Relaxed point defects in YAlSe3 (P21/c)

Each is one defect in a periodic cell, named by the atoms that it adds and removes. Nearby atoms may have rearranged, and its site needn't be the most stable one. Unless it was free, the lattice is the bulk crystal's, which may come from another functional.

Al in place of one Se atom (Al17Se47Y16, charge -2, atomic moments summing to 0.4 μB), relaxed in r2SCAN:
80
Lattice="13.5742 0 -0.0001 2.3003 12.0705 -6.7661 -2.3003 12.0705 6.7661" pbc="T T T"
Se 13.726 12.135 -5.522
Y 5.391 12.366 -5.418
Al 9.397 10.05 -5.248
Se 3.516 10.162 -4.77
Y 11.797 13.872 -4.745
Se 13.728 8.288 -4.587
Se 9.966 16.118 -4.156
Se 9.781 12.047 -4.051
Se 9.737 8.224 -3.74
Se 6.206 15.849 -3.177
Se 6.138 12.017 -2.712
Se 5.937 7.985 -2.617
Al 13.723 8.024 -2.225
Se 1.997 15.925 -2.184
Al 13.719 20.082 -2.226
Y 4.238 5.69 -2.064
Se 12.609 5.964 -2.061
Y 4.11 10.202 -1.956
Se 12.529 18.06 -2.046
Se 12.346 13.935 -1.939
Y 4.292 17.564 -1.884
Al 8.246 20.097 -1.865
Al 8.245 8.05 -1.849
Al 6.551 14.069 -1.632
Y 10.619 4.189 -1.391
Se 2.387 7.9 -1.389
Y 10.612 16.235 -1.363
Se 2.382 19.923 -1.383
Y 10.482 11.687 -1.314
Se 12.631 9.861 -1.186
Se 2.309 12.079 -1.226
Al 1.027 14.03 -1.101
Se 8.79 14.023 -0.78
Se 8.771 2.03 -0.691
Se 8.629 6.028 -0.691
Se 8.62 18.076 -0.68
Se 8.541 9.871 -0.354
Se 8.59 21.918 -0.348
Se 4.827 14.773 -0.094
Se 5.016 2.198 0.298
Se 5 6.056 0.625
Se 4.774 9.997 0.741
Se 5.014 18.23 0.786
Se 4.784 22.148 0.775
Al 12.561 22.163 1.106
Se 1.011 2.205 1.225
Al 12.602 10.063 1.194
Se 1.062 14.195 1.26
Se 11.179 4.131 1.394
Y 2.971 7.868 1.425
Se 11.349 12.043 1.386
Y 3.567 12.55 1.424
Se 11.187 16.109 1.418
Y 2.938 19.947 1.393
Al 7.088 10.366 1.645
Al 5.409 4.042 1.757
Al 5.412 16.121 1.82
Y 9.294 6.401 2.047
Se 1.283 10.182 1.971
Se 0.985 18.12 2.035
Y 9.411 18.408 2.011
Y 9.281 13.79 2.051
Al -0.151 4.038 2.222
Se 1.072 6.027 2.161
Se 11.481 8.19 2.169
Al -0.113 16.032 2.209
Se 7.672 16.207 2.603
Al 6.635 12.65 2.703
Se 7.39 8.285 3.012
Se 3.839 15.774 3.624
Se 3.622 7.914 4.209
Se 3.8 11.943 4.203
Se -0.118 15.852 4.588
Y 1.774 10.146 4.748
Se 10.064 13.988 4.779
Al 4.233 14.019 5.214
Y 8.158 11.821 5.254
Se -0.148 11.99 5.448
Se 10.257 9.845 5.515
Al -1.276 14.045 5.625
